Relaxed surfaces of GdYO2 (P63/mmc)

Miller indices refer to the conventional cell with roughly a = 3.6 Å, c = 13.1 Å. A slab's termination, or an adsorbate's site, needn't be the most stable one. Unless it was free, the lattice is the bulk crystal's, which may come from another functional.

A (10-12) slab (8 Gd, 16 O and 8 Y atoms), relaxed in RPBE:
32
Lattice="3.6396 0 0 0 14.6544 0 0 0 26.8234" pbc="T T F"
Gd 1.82 5.863 8.419
O 1.82 1.325 8.854
Y 0 2.568 9.268
Y 1.82 9.829 9.43
Gd 1.82 13.825 9.387
O 1.82 4.15 9.708
O 1.82 7.471 9.984
O 1.82 11.826 10.483
O 0 9.632 10.616
Gd 0 7.375 11.331
O 0 2.605 11.491
Y 0 11.53 11.956
Y 1.82 3.953 12.068
O 0 5.403 12.424
Gd 0 0.564 12.467
O 1.82 10.946 13.311
O 0 13.245 13.519
O 1.82 4.134 14.408
Gd 1.82 8.972 14.363
Y 0 5.583 14.765
Y 1.82 12.662 14.875
O 1.82 6.932 15.342
Gd 1.82 2.161 15.501
O 1.82 14.559 16.214
O 0 12.364 16.348
O 0 2.066 16.849
O 0 5.387 17.124
Gd 0 10.366 17.443
Y 0 14.362 17.4
Y 1.82 6.969 17.564
O 0 8.212 17.978
Gd 0 3.674 18.412

A (10-12) slab with N added as an adsorbate (16 Gd, 1 N, 32 O and 16 Y atoms, net moment 2.6 μB), relaxed in RPBE with the first 46 atoms held:
65
Lattice="7.2792 0 0 0 14.6544 0 0 0 26.8234" pbc="T T F"
Gd 1.82 5.863 7.169
Gd 5.459 5.863 7.169
O 1.82 1.325 7.604
O 5.459 1.325 7.604
Y 0 2.568 8.018
Y 3.64 2.568 8.018
Gd 1.82 13.825 8.137
Gd 5.459 13.825 8.137
Y 1.82 9.829 8.18
Y 5.459 9.829 8.18
O 1.82 4.15 8.458
O 5.459 4.15 8.458
O 1.82 7.471 8.734
O 5.459 7.471 8.734
O 1.82 11.826 9.233
O 5.459 11.826 9.233
O 0 9.632 9.366
O 3.64 9.632 9.366
Gd 0 7.375 10.081
Gd 3.64 7.375 10.081
O 0 2.605 10.241
O 3.64 2.605 10.241
Y 0 11.53 10.706
Y 3.64 11.53 10.706
Y 1.82 3.953 10.818
Y 5.459 3.953 10.818
Gd 0 0.564 11.217
Gd 3.64 0.564 11.217
O 0 5.403 11.174
O 3.64 5.403 11.174
O 1.82 10.946 12.061
O 5.459 10.946 12.061
O 0 13.245 12.269
O 3.64 13.245 12.269
Gd 1.82 8.972 13.113
Gd 5.459 8.972 13.113
O 1.82 4.134 13.158
O 5.459 4.134 13.158
Y 0 5.583 13.515
Y 3.64 5.583 13.515
Y 1.82 12.662 13.625
Y 5.459 12.662 13.625
O 1.82 6.932 14.092
O 5.459 6.932 14.092
Gd 1.82 2.161 14.251
Gd 5.459 2.161 14.251
O 1.82 14.556 14.941
O 5.46 14.566 14.944
O 3.647 12.358 15.122
O 7.272 12.358 15.122
O 0.012 2.048 15.639
O 3.627 2.048 15.639
O 3.783 5.362 15.779
O 7.136 5.361 15.779
Y 0.003 14.373 16.125
Y 3.636 14.373 16.124
Gd 0.03 10.3 16.181
Gd 3.61 10.299 16.184
Y 5.46 6.976 16.278
Y 1.82 6.707 16.444
O 0.04 8.176 16.705
O 3.6 8.175 16.706
Gd 0.031 3.804 17.274
Gd 3.608 3.804 17.273
N 1.82 4.788 17.81

A (10-12) slab with N added as an adsorbate (16 Gd, 1 N, 32 O and 16 Y atoms, net moment 1.8 μB), relaxed in RPBE with the first 46 atoms held:
65
Lattice="7.2792 0 0 0 14.6544 0 0 0 26.8234" pbc="T T F"
Gd 1.82 5.863 7.169
Gd 5.459 5.863 7.169
O 1.82 1.325 7.604
O 5.459 1.325 7.604
Y 0 2.568 8.018
Y 3.64 2.568 8.018
Gd 1.82 13.825 8.137
Gd 5.459 13.825 8.137
Y 1.82 9.829 8.18
Y 5.459 9.829 8.18
O 1.82 4.15 8.458
O 5.459 4.15 8.458
O 1.82 7.471 8.734
O 5.459 7.471 8.734
O 1.82 11.826 9.233
O 5.459 11.826 9.233
O 0 9.632 9.366
O 3.64 9.632 9.366
Gd 0 7.375 10.081
Gd 3.64 7.375 10.081
O 0 2.605 10.241
O 3.64 2.605 10.241
Y 0 11.53 10.706
Y 3.64 11.53 10.706
Y 1.82 3.953 10.818
Y 5.459 3.953 10.818
Gd 0 0.564 11.217
Gd 3.64 0.564 11.217
O 0 5.403 11.174
O 3.64 5.403 11.174
O 1.82 10.946 12.061
O 5.459 10.946 12.061
O 0 13.245 12.269
O 3.64 13.245 12.269
Gd 1.82 8.972 13.113
Gd 5.459 8.972 13.113
O 1.82 4.134 13.158
O 5.459 4.134 13.158
Y 0 5.583 13.515
Y 3.64 5.583 13.515
Y 1.82 12.662 13.625
Y 5.459 12.662 13.625
O 1.82 6.932 14.092
O 5.459 6.932 14.092
Gd 1.82 2.161 14.251
Gd 5.459 2.161 14.251
O 1.82 14.571 14.932
O 5.459 14.573 14.944
O 3.644 12.389 15.1
O 7.275 12.389 15.101
N 1.82 9.659 15.265
O 0.001 2.06 15.628
O 3.638 2.06 15.628
O 0.01 5.466 15.919
O 3.63 5.466 15.919
Y 0.001 14.353 16.125
Y 3.639 14.353 16.125
Y 1.82 7.368 16.233
Y 5.46 7.025 16.346
Gd 0.056 10.38 16.304
Gd 3.584 10.38 16.304
O 3.737 8.246 16.975
O 7.183 8.246 16.975
Gd 0.005 3.74 17.121
Gd 3.635 3.74 17.121

A (10-12) slab (8 Gd, 16 O and 8 Y atoms), relaxed in r2SCAN:
32
Lattice="3.5915 0 0 0 14.5088 0 0 0 26.6832" pbc="T T F"
Gd 0 7.154 8.412
O 0 2.624 8.891
Y 1.796 3.896 9.219
Gd 0 0.474 9.36
Y 0 11.027 9.388
O 0 5.439 9.684
O 0 8.709 9.991
O 0 13.008 10.45
O 1.796 10.837 10.575
Gd 1.796 8.621 11.313
O 1.796 3.899 11.418
Y 1.796 12.715 11.899
Y 0 5.218 12.002
Gd 1.796 1.865 12.378
O 1.796 6.653 12.356
O 0 12.15 13.242
O 1.796 14.421 13.436
O 0 5.409 14.321
Gd 0 10.197 14.3
Y 1.796 6.844 14.675
Y 0 13.857 14.779
O 0 8.164 15.26
Gd 0 3.442 15.364
O 0 1.225 16.102
O 1.796 13.563 16.227
O 1.796 3.353 16.686
O 1.796 6.623 16.993
Y 1.796 1.035 17.289
Gd 1.796 11.588 17.317
Y 0 8.166 17.458
O 1.796 9.438 17.787
Gd 1.796 4.909 18.266

A (10-13) slab (20 Gd, 40 O and 20 Y atoms), relaxed in r2SCAN with the first 28 atoms held:
80
Lattice="7.1951 0 0 -1.8169 16.0872 0 0 0 28.1144" pbc="T T F"
Gd 1.797 12.736 11.943
Gd 5.396 12.735 11.943
O 0.019 1.363 12.76
O 3.612 1.366 12.759
O 1.811 6.812 12.821
O 5.405 6.812 12.818
Y 0 16.003 13.001
Y 3.598 16.003 13.001
O 0.006 9.108 13.18
O 3.607 9.108 13.183
O 1.798 14.556 13.241
O 5.4 14.554 13.242
Gd 0.02 3.184 14.058
Gd 3.616 3.185 14.058
Y 0.012 7.057 14.268
Y 3.61 7.057 14.268
Gd 0.004 10.93 14.477
Gd 3.603 10.929 14.478
O 0.002 15.647 15.293
O 3.604 15.644 15.294
O 0.019 5.006 15.356
O 3.612 5.006 15.353
Y 1.805 14.197 15.535
Y 5.402 14.197 15.535
O 1.814 7.301 15.717
O 5.408 7.302 15.714
O 3.607 12.748 15.777
O 0.006 12.75 15.776
O 3.598 4.937 7.949
O 0.011 4.933 7.955
Y 1.807 3.521 8.154
Y 5.405 3.528 8.157
O 0.008 2.136 8.317
O 3.609 2.137 8.317
Gd -0.016 6.912 8.815
Gd 3.579 6.912 8.807
Gd 0.009 14.655 9.207
Gd 3.605 14.655 9.208
Y 0.013 10.793 9.499
Y 3.597 10.792 9.501
O 1.814 3.135 10.336
O 5.412 3.134 10.339
O 0.016 8.695 10.26
O 3.598 8.697 10.262
Y 0.017 1.712 10.446
Y 3.615 1.711 10.445
O -0.002 13.003 10.548
O 3.596 13.005 10.55
O 1.821 0.159 10.658
O 5.419 0.159 10.661
O 1.805 10.811 10.705
O 5.405 10.806 10.691
Gd 1.835 5.048 11.507
Gd 5.433 5.063 11.488
Y 1.806 8.792 11.742
Y 5.402 8.786 11.728
Gd 5.442 1.3 16.685
Y 1.827 5.243 16.73
Y 5.423 5.265 16.732
Gd 1.856 1.23 16.773
Gd 1.767 9.012 17.228
Gd 5.367 9.015 17.227
O 1.815 13.947 17.799
O 5.382 13.945 17.798
O 1.836 3.259 17.884
O 5.427 3.287 17.855
Y 0.009 12.321 17.959
Y 3.606 12.315 17.951
O 0.003 1.106 18.066
O 3.694 1.097 18.094
O 1.805 11.054 18.062
O 5.409 11.053 18.065
O 0.031 5.371 18.24
O 3.621 5.376 18.24
Y 0.026 3.212 19.062
Y 3.639 3.219 19.071
Gd -1.718 15.394 19.349
Gd 1.828 15.395 19.358
Gd 0.12 6.856 19.688
Gd 3.714 6.862 19.688

A (1 0 -1 10) slab (20 Gd, 40 O and 20 Y atoms), relaxed in r2SCAN:
80
Lattice="3.5915 0 0 0 33.814 0 0 0 27.5544" pbc="T T F"
Gd 1.796 13.667 8.056
O 1.796 24.996 8.431
Y 0 5.719 8.498
Gd 1.796 31.004 8.703
O 1.796 4.628 8.78
O 0 10.109 8.918
Y 1.796 22.96 8.969
Y 1.796 8.914 9.314
Gd 0 16.507 9.274
Y 0 25.797 9.515
O 0 28.009 9.703
Gd 0 0.163 9.892
O 0 7.381 9.868
O 0 2.26 9.986
O 1.796 12.89 9.994
O 0 23.517 10.01
Gd 1.796 19.398 10.477
Y 0 11.519 10.612
Gd 1.796 3.341 10.658
O 1.796 30.686 10.78
O 1.796 21.541 10.862
Y 1.796 28.324 11.002
O 1.796 10.212 11.144
O 1.796 26.102 11.083
O 0 15.749 11.268
Y 1.796 14.383 11.877
Gd 0 6.504 11.976
Gd 0 22.254 11.957
O 0 33.501 11.991
Y 0 31.183 12.242
O 0 13.038 12.35
O 0 28.967 12.401
O 1.796 18.79 12.576
O 1.796 2.567 12.89
Y 0 17.344 12.969
Gd 1.796 25.188 13.105
Gd 1.796 9.328 13.19
Y 1.796 0.291 13.402
O 1.796 31.781 13.546
O 1.796 16.025 13.553
O 0 5.582 14.024
O 0 21.34 14.002
Y 0 3.258 14.169
Gd 0 28.034 14.376
Gd 0 12.177 14.455
Y 1.796 20.02 14.584
O 0 0.981 14.681
O 0 18.574 14.976
O 1.796 8.396 15.165
O 1.796 24.326 15.21
Y 1.796 6.181 15.328
O 1.796 3.862 15.58
Gd 1.796 15.111 15.598
Gd 1.796 30.857 15.594
Y 0 22.98 15.679
O 1.796 21.613 16.286
O 0 27.149 16.421
O 0 11.263 16.477
Y 0 9.042 16.564
O 0 15.825 16.692
O 0 6.679 16.789
Gd 0 0.206 16.913
Y 1.796 25.841 16.951
Gd 0 17.968 17.076
O 1.796 13.851 17.546
O 1.796 1.287 17.585
O 0 24.469 17.567
Gd 1.796 3.384 17.678
O 1.796 29.979 17.7
O 1.796 9.361 17.862
Y 1.796 11.572 18.045
Gd 1.796 20.854 18.281
Y 0 28.445 18.252
Y 0 14.409 18.587
O 1.796 27.25 18.647
O 0 32.732 18.79
Gd 0 6.358 18.866
O 0 12.374 19.128
Y 1.796 31.64 19.071
Gd 0 23.69 19.504

A (10-13) slab (20 Gd, 40 O and 20 Y atoms, net moment 0.1 μB), relaxed in r2SCAN with the first 32 atoms held:
80
Lattice="7.1951 0 0 -1.8169 16.0872 0 0 0 28.9305" pbc="T T F"
O 1.811 3.169 12.339
O 5.405 3.172 12.338
O 0.002 8.618 12.397
O 3.604 8.618 12.4
Y 0.012 1.722 12.58
Y 3.61 1.722 12.58
O 1.814 0.273 12.821
O 5.408 0.275 12.82
O 1.798 10.914 12.759
O 5.4 10.914 12.762
Gd 1.813 4.99 13.637
Gd 5.409 4.991 13.637
Y 1.805 8.863 13.847
Y 5.402 8.863 13.847
Gd 1.797 12.736 14.056
Gd 5.396 12.735 14.057
O 0.019 1.363 14.873
O 3.612 1.366 14.872
O 1.811 6.812 14.935
O 5.405 6.812 14.932
Y 0 16.003 15.114
Y 3.598 16.003 15.114
O 0.006 9.108 15.293
O 3.607 9.108 15.296
O 1.798 14.556 15.355
O 5.4 14.554 15.356
Gd 0.02 3.184 16.172
Gd 3.616 3.185 16.171
Y 0.012 7.057 16.381
Y 3.61 7.057 16.381
Gd 0.004 10.93 16.59
Gd 3.603 10.929 16.591
Gd -0.021 0.535 8.759
Gd 3.538 0.531 8.778
Y 1.8 12.571 9.144
Y 5.389 12.563 9.138
O 1.795 10.604 9.914
O 5.398 10.599 9.913
O 0.025 4.861 10.002
O 3.614 4.861 10.003
O 5.339 14.833 10.021
Y 1.818 3.593 10.149
O 1.823 14.826 10.066
Y 5.416 3.602 10.156
O 0.001 1.97 10.319
O 3.632 1.974 10.32
O -0.007 12.687 10.304
O 3.593 12.66 10.328
Gd 0.024 6.762 11.098
Gd 3.619 6.758 11.101
Y -0.001 10.613 11.288
Y 3.598 10.596 11.283
Gd -0.037 14.709 11.328
Gd 3.59 14.644 11.404
O 0.001 5.096 17.442
O 0.01 15.701 17.394
O 3.602 15.702 17.393
O 1.797 2.979 17.519
O 5.393 2.98 17.517
O 3.596 5.1 17.453
Y 1.81 14.221 17.653
Y 5.409 14.23 17.661
O 1.8 7.191 17.848
O 5.406 7.191 17.848
O 0.014 12.775 17.88
O 3.614 12.781 17.871
Y 1.796 5.077 18.633
Y 5.402 5.077 18.629
Gd 1.8 1.195 18.874
Gd 5.399 1.198 18.872
Gd 1.846 8.913 19.292
Gd 5.441 8.909 19.303
O 1.824 13.715 19.95
Y 3.623 12.15 20.007
Y 0.025 12.164 20.022
O 5.409 13.71 19.954
O 1.817 10.885 20.238
O 5.428 10.88 20.241
Gd -1.715 15.289 21.288
Gd 1.884 15.283 21.293

A (10-11) slab (16 Gd, 32 O and 16 Y atoms, net moment 1.2 μB), relaxed in r2SCAN with the first 28 atoms held:
64
Lattice="7.1951 0 0 1.7927 13.4655 0 0 0 26.7471" pbc="T T F"
Gd 1.813 8.36 11.238
Gd 5.409 8.361 11.237
O 3.607 12.799 11.224
O 7.201 12.798 11.222
Y 3.61 4.935 11.488
Y 7.207 4.935 11.488
Gd 1.81 1.509 11.739
Gd 5.406 1.509 11.738
O 1.811 10.537 11.754
O 5.405 10.536 11.751
O 1.814 3.682 12.257
O 5.408 3.685 12.255
Y 3.61 11.308 13.001
Y 7.207 11.308 13.001
O 3.612 5.468 13.746
O 7.214 5.465 13.748
O 5.408 12.079 14.249
Gd 3.616 7.641 14.264
Gd 7.215 7.641 14.265
O 1.814 12.08 14.252
Y 1.817 4.215 14.515
Y 5.414 4.215 14.515
Gd 3.614 0.79 14.765
Gd 7.213 0.789 14.766
O 3.612 9.816 14.779
O 7.214 9.817 14.781
O 3.615 2.965 15.283
O 7.217 2.963 15.285
O 3.622 7.006 7.885
O 7.213 7.014 7.878
Gd 3.578 9.205 8.104
Gd 7.214 9.21 8.074
Gd 3.604 2.556 8.451
Gd 7.2 2.558 8.454
Y 1.82 5.915 8.527
Y 5.418 5.911 8.521
O 3.611 11.226 8.92
O 7.199 11.211 8.917
O 3.624 4.49 9.252
O 7.228 4.494 9.252
Y 1.808 11.982 10.033
Y 5.404 11.993 10.035
O 3.612 1.585 10.344
O 7.214 1.595 10.351
O 1.817 6.189 10.762
O 5.413 6.191 10.756
Y 1.815 10.615 15.965
Y 5.415 10.616 15.961
O 1.815 4.735 16.808
O 5.414 4.725 16.806
Gd 5.453 6.851 17.34
O 3.614 11.307 17.27
O 7.21 11.289 17.287
Y 3.618 3.326 17.446
Gd 1.827 6.852 17.368
Y 7.211 3.332 17.455
O 1.843 9.121 17.84
O 5.397 9.119 17.821
Gd 1.803 0.051 17.91
Gd 5.434 0.026 17.977
O 1.816 2.208 18.124
O 5.414 2.188 18.133
Y 7.219 9.782 18.831
Y 3.629 9.853 18.845

A (10-10) slab (8 Gd, 16 O and 8 Y atoms), relaxed in r2SCAN:
32
Lattice="3.5915 0 0 0 13.1009 0 0 0 26.8176" pbc="T T F"
Gd 1.796 9.826 7.508
O 1.796 7.658 7.896
O 1.796 11.994 7.896
Y 0 6.723 8.814
Y 0 12.929 8.814
Gd 1.796 3.275 9.639
O 1.796 1.05 9.759
O 1.796 5.5 9.759
O 0 7.584 10.845
Gd 0 9.826 10.795
O 0 12.068 10.845
Y 1.796 0.06 11.86
Y 1.796 6.491 11.86
O 0 1.042 12.912
Gd 0 3.275 12.865
O 0 5.508 12.912
O 1.796 7.592 13.904
O 1.796 12.059 13.904
Gd 1.796 9.826 13.951
Y 0 6.61 14.956
Y 0 13.041 14.956
O 1.796 1.033 15.971
Gd 1.796 3.275 16.021
O 1.796 5.517 15.971
O 0 7.601 17.057
O 0 12.05 17.057
Gd 0 9.826 17.177
Y 1.796 0.172 18.002
Y 1.796 6.378 18.002
O 0 1.107 18.919
O 0 5.443 18.919
Gd 0 3.275 19.308

A (21-30) slab (20 Gd, 40 O and 20 Y atoms), relaxed in r2SCAN:
80
Lattice="9.5113 0 0 0 13.1009 0 0 0 26.7578" pbc="T T F"
Gd 9.41 9.826 7.551
O 9.415 7.659 7.879
O 9.415 11.992 7.879
Gd 5.364 3.275 8.29
Y 7.53 6.567 8.32
Y 7.53 13.084 8.32
O 5.689 1.149 8.619
O 5.689 5.401 8.619
Gd 3.507 9.826 8.663
O 3.311 7.696 9.074
O 3.311 11.956 9.074
Y 1.355 6.761 9.354
Y 1.355 12.89 9.354
Gd 8.789 3.275 9.569
O 8.862 1.047 9.671
O 8.862 5.503 9.671
O 6.832 7.588 10.086
Gd 6.834 9.826 10.064
O 6.832 12.064 10.086
Y 4.718 0.033 10.35
Y 4.718 6.518 10.35
Gd 2.682 3.275 10.739
O 2.687 1.048 10.807
O 2.687 5.502 10.807
Gd 0.68 9.826 11.248
O 0.673 7.594 11.266
O 0.673 12.057 11.266
Y 8.147 0.052 11.675
Y 8.147 6.499 11.675
Gd 6.094 3.275 11.892
O 6.111 1.04 12.016
O 6.111 5.51 12.016
Gd 4.089 9.826 12.33
O 4.081 7.587 12.381
O 4.081 12.064 12.381
Y 2.093 0.027 12.819
Y 2.093 6.523 12.819
O 0.028 1.042 13.193
Gd 0.031 3.275 13.162
O 0.028 5.509 13.193
O 7.496 7.592 13.561
Gd 7.493 9.826 13.593
O 7.496 12.059 13.561
Y 5.431 6.577 13.935
Y 5.431 13.074 13.935
O 3.443 1.037 14.373
Gd 3.435 3.275 14.425
O 3.443 5.513 14.373
O 1.413 7.591 14.739
O 1.413 12.061 14.739
Gd 1.431 9.826 14.863
Y 8.889 6.602 15.079
Y 8.889 13.049 15.079
O 6.851 1.044 15.489
Gd 6.844 3.275 15.508
O 6.851 5.507 15.489
O 4.836 7.599 15.947
O 4.836 12.053 15.947
Gd 4.842 9.826 16.014
Y 2.806 6.584 16.405
Y 2.806 13.068 16.405
O 0.692 1.037 16.669
Gd 0.691 3.275 16.69
O 0.692 5.513 16.669
O 8.173 7.598 17.084
O 8.173 12.053 17.084
Gd 8.247 9.826 17.186
Y 6.169 0.21 17.401
Y 6.169 6.34 17.401
O 4.213 1.145 17.681
O 4.213 5.405 17.681
Gd 4.018 3.275 18.092
O 1.834 7.7 18.136
O 1.834 11.951 18.136
Y 9.506 0.017 18.435
Y 9.506 6.534 18.435
Gd 2.161 9.826 18.466
O 7.62 1.109 18.875
O 7.62 5.441 18.875
Gd 7.625 3.275 19.204

A (10-13) slab (20 Gd, 40 O and 20 Y atoms), relaxed in r2SCAN:
80
Lattice="7.1951 0 0 -1.8169 16.0872 0 0 0 28.0518" pbc="T T F"
Y 1.971 2.328 7.792
O 0.46 0.982 8.285
O 3.393 0.81 8.357
Gd -0.052 7.232 8.548
Gd 3.489 7.2 8.558
Gd 3.425 15.07 8.847
Gd -0.064 15.18 8.924
Y 3.555 10.974 9.242
Y -0.04 11.008 9.257
O 1.889 3.02 9.799
O -0.063 8.812 9.913
O 3.607 8.802 9.919
O 3.533 13.178 10.014
O -0.062 13.15 10.075
O 5.431 3.054 10.268
Y -0.01 1.752 10.388
Y 3.699 1.738 10.47
O 1.761 10.904 10.461
O 5.344 10.936 10.455
O 5.431 0.188 10.589
O 1.811 0.195 10.738
Gd 1.84 5.096 10.982
Gd 5.447 5.07 11.114
Y 1.787 8.754 11.415
Gd 5.325 13.043 11.444
Y 5.376 8.832 11.484
Gd 1.73 13.03 11.459
O 1.806 6.73 12.542
O -0.003 1.449 12.605
O 5.408 6.811 12.579
O 3.649 1.433 12.653
O 3.555 9.038 12.846
O 0.026 9.052 12.828
Y 5.427 0.057 12.943
O 1.806 14.692 12.918
O 5.397 14.68 12.945
Y 1.812 0.092 12.962
Gd 0.034 3.248 13.904
Gd 3.612 3.206 13.983
Y 3.608 7.039 14.022
Y 0.018 7.072 14.035
Gd 0.013 10.905 14.073
Gd 3.591 10.862 14.154
Y 1.813 14.019 15.095
Y 5.393 14.054 15.114
O 0.002 15.506 15.139
O 3.606 15.518 15.112
O 0.07 5.073 15.211
O 3.599 5.059 15.229
O -0.024 12.678 15.404
O 5.412 7.3 15.478
O 1.819 7.381 15.515
O 3.628 12.662 15.452
Gd 1.895 1.081 16.598
Gd 5.496 1.068 16.613
Y 5.445 5.279 16.573
Y 1.838 5.357 16.642
Gd 5.373 9.041 16.943
Gd 1.785 9.015 17.075
O 1.814 13.916 17.319
O 5.389 13.923 17.468
O 1.865 3.207 17.596
O 5.477 3.175 17.603
Y -0.074 12.373 17.586
Y 3.634 12.359 17.669
O 5.389 11.057 17.789
O 0.092 0.934 18.043
O 3.688 0.961 17.982
O 0.019 5.309 18.138
O 3.688 5.299 18.144
O 1.734 11.091 18.258
Y 0.071 3.137 18.815
Y 3.666 3.103 18.8
Gd 1.873 15.018 19.133
Gd -1.615 15.128 19.21
Gd 0.136 6.911 19.499
Gd 3.677 6.879 19.508
O 0.23 13.302 19.7
O 3.163 13.128 19.773
Y 1.652 11.783 20.265

A (10-14) slab (12 Gd, 24 O and 12 Y atoms), relaxed in r2SCAN:
48
Lattice="3.5915 0 0 0 18.0863 0 0 0 28.2468" pbc="T T F"
Gd 0 2.889 7.565
O 1.796 7.364 8.643
Y 0 8.75 8.703
O 1.796 10.179 8.721
Y 0 17.464 8.776
Gd 0 13.51 9.024
O 0 1.639 9.233
Gd 1.796 5.479 9.717
O 0 15.453 9.988
O 1.796 17.681 9.985
Y 1.796 1.768 10.748
O 0 9.311 10.846
Y 1.796 10.744 10.809
O 0 12.28 10.797
Gd 1.796 15.784 11.336
O 1.796 3.935 11.42
O 0 1.731 12.15
Gd 0 7.61 12.304
Y 0 3.94 12.897
O 1.796 11.395 13.034
O 1.796 14.285 12.984
Y 0 12.797 13.11
Gd 0 0.069 13.661
O 0 6.037 13.863
O 1.796 3.81 14.371
Gd 1.796 9.778 14.574
Y 1.796 15.138 15.126
O 0 16.54 15.202
Y 1.796 5.908 15.337
O 0 13.651 15.252
Gd 1.796 2.237 15.93
O 1.796 8.117 16.084
O 0 5.912 16.813
Gd 0 12.151 16.899
O 1.796 0.538 17.389
O 1.796 15.655 17.439
Y 0 17.191 17.426
Y 0 8.078 17.488
O 0 10.253 18.248
O 1.796 12.483 18.247
Gd 0 4.369 18.518
O 1.796 8.209 19.002
Gd 1.796 14.425 19.213
Y 1.796 1.099 19.531
Y 1.796 10.471 19.458
O 0 17.757 19.514
O 0 2.486 19.594
Gd 1.796 6.96 20.671

A (10-18) slab (16 Gd, 32 O and 16 Y atoms, net moment 0.9 μB), relaxed in r2SCAN with the first 24 atoms held:
64
Lattice="3.5915 0 0 0 28.1701 0 0 0 26.9274" pbc="T T F"
O 0 11.191 11.508
Y 0 13.512 11.554
O 0 15.832 11.599
Y 0 27.597 11.554
Gd 1.796 7.391 12.038
O 1.796 26.195 11.992
Gd 0 22.39 12.518
O 0 3.592 12.569
Y 1.796 2.186 13.004
O 1.796 13.946 12.957
Y 1.796 16.271 13.004
O 1.796 18.597 13.05
O 0 0.781 13.438
Gd 0 10.153 13.489
O 1.796 6.348 14.015
Gd 1.796 25.151 13.969
O 0 16.711 14.408
Y 0 4.946 14.453
Y 0 19.031 14.453
O 0 21.351 14.499
O 1.796 3.544 14.892
Gd 1.796 12.911 14.938
Gd 0 27.909 15.418
O 0 9.111 15.468
Gd 0 27.152 7.735
Gd 1.796 14.092 8.219
O 1.796 23.525 8.345
O 0 10.179 8.807
Y 0 22.219 8.775
Y 0 8.075 9.038
Gd 1.796 1.711 9.146
O 1.796 20.881 9.237
O 0 26.233 9.607
Gd 0 16.725 9.652
Y 1.796 10.796 10.02
O 1.796 8.558 10.111
O 1.796 13.09 10.075
Y 1.796 24.802 10.093
Gd 0 4.482 10.564
O 0 23.486 10.598
O 0 6.626 10.952
Gd 1.796 19.624 10.978
O 1.796 0.849 11.115
Y 1.796 7.825 15.639
O 1.796 19.444 15.94
O 1.796 24.105 15.937
Y 1.796 21.844 15.951
O 0 6.406 16.272
O 1.796 0.622 16.438
Gd 0 15.706 16.495
O 1.796 11.539 16.834
Gd 1.796 2.752 16.97
O 0 22.162 17.238
O 0 26.669 17.267
Y 0 10.233 17.503
Y 0 24.326 17.524
O 1.796 8.467 17.86
Gd 1.796 18.651 17.86
O 0 14.241 18.088
Gd 0 6.666 18.337
Y 1.796 27.137 18.36
Y 1.796 12.926 18.59
O 1.796 25.074 18.677
O 0 11.642 19.094

A (1 0 -1 10) slab (20 Gd, 40 O and 20 Y atoms, net moment 0.1 μB), relaxed in r2SCAN with the first 30 atoms held:
80
Lattice="3.5915 0 0 0 33.814 0 0 0 28.1681" pbc="T T F"
Y 1.796 3.546 11.871
Y 0 20.453 11.871
O 0 18.137 12.024
Gd 0 29.381 12.07
O 0 2.183 12.424
O 1.796 7.779 12.521
Gd 1.796 14.397 12.878
O 1.796 25.647 12.925
Y 0 6.419 13.078
Y 1.796 23.326 13.078
O 1.796 21.006 13.231
Gd 1.796 32.256 13.279
O 1.796 5.06 13.636
O 0 10.656 13.732
Gd 0 17.272 14.087
O 0 28.516 14.133
Y 1.796 9.293 14.286
Y 0 26.2 14.286
O 0 23.885 14.44
Gd 0 1.314 14.486
O 0 7.93 14.84
O 1.796 13.526 14.937
Gd 1.796 20.144 15.294
O 1.796 31.395 15.341
Y 0 12.167 15.494
Y 1.796 29.074 15.494
O 1.796 26.753 15.647
Gd 1.796 4.19 15.694
O 1.796 10.808 16.051
O 0 16.404 16.148
O 1.796 30.257 7.89
Y 0 29.111 8.434
Gd 1.796 20.732 8.493
O 0 33.116 9.012
O 1.796 27.715 9.063
Gd 0 5.499 9.264
O 0 16.886 9.424
Y 1.796 31.91 9.354
Gd 0 23.492 9.677
Y 0 14.809 9.836
O 1.796 2.261 10.156
O 0 30.423 10.187
O 1.796 19.902 10.432
Y 0 0.869 10.496
Gd 1.796 8.465 10.477
Y 1.796 17.613 10.571
Gd 1.796 26.496 10.756
O 1.796 15.39 10.869
O 0 4.948 11.265
O 1.796 33.295 11.357
Gd 0 11.336 11.65
O 0 22.773 11.69
O 0 13.512 11.879
Y 1.796 15.132 16.435
O 0 0.408 16.498
Gd 0 23.008 16.581
Y 0 31.997 16.65
Gd 0 7.207 16.94
O 0 29.644 16.88
O 0 13.779 17.183
O 1.796 18.938 17.306
O 1.796 3.323 17.737
Gd 1.796 26.033 17.652
Y 1.796 1.075 17.926
O 1.796 8.095 17.943
Y 0 17.697 18.081
O 1.796 32.497 18.12
Gd 1.796 10.269 18.219
O 0 21.74 18.335
O 1.796 15.963 18.586
O 0 6.037 18.869
Y 1.796 20.471 18.94
Gd 0 28.901 18.863
O 0 1.503 19.164
Gd 0 14.21 19.221
Y 0 3.7 19.275
O 0 19.231 19.549
Y 1.796 6.563 19.918
Gd 1.796 31.822 20.083
O 1.796 4.523 20.373

A (0001) slab (4 Gd, 8 O and 4 Y atoms, net moment 0.2 μB), relaxed in r2SCAN:
16
Lattice="3.5915 0 0 0 6.2346 0 0 0 28.4809" pbc="T T F"
Gd 1.796 0.352 8.457
O 0 1.536 9.729
O 1.796 5.204 10.065
Y 1.796 2.908 10.795
Y 0 6.036 11.369
O 0 3.771 11.843
O 1.796 1.076 12.107
Gd 0 3.865 14.126
Gd 1.796 0.759 14.348
O 0 4.203 16.37
O 1.796 0.667 16.626
Y 1.796 2.931 17.105
Y 0 6.036 17.678
O 0 2.096 18.41
O 1.796 4.669 18.744
Gd 0 3.481 20.016
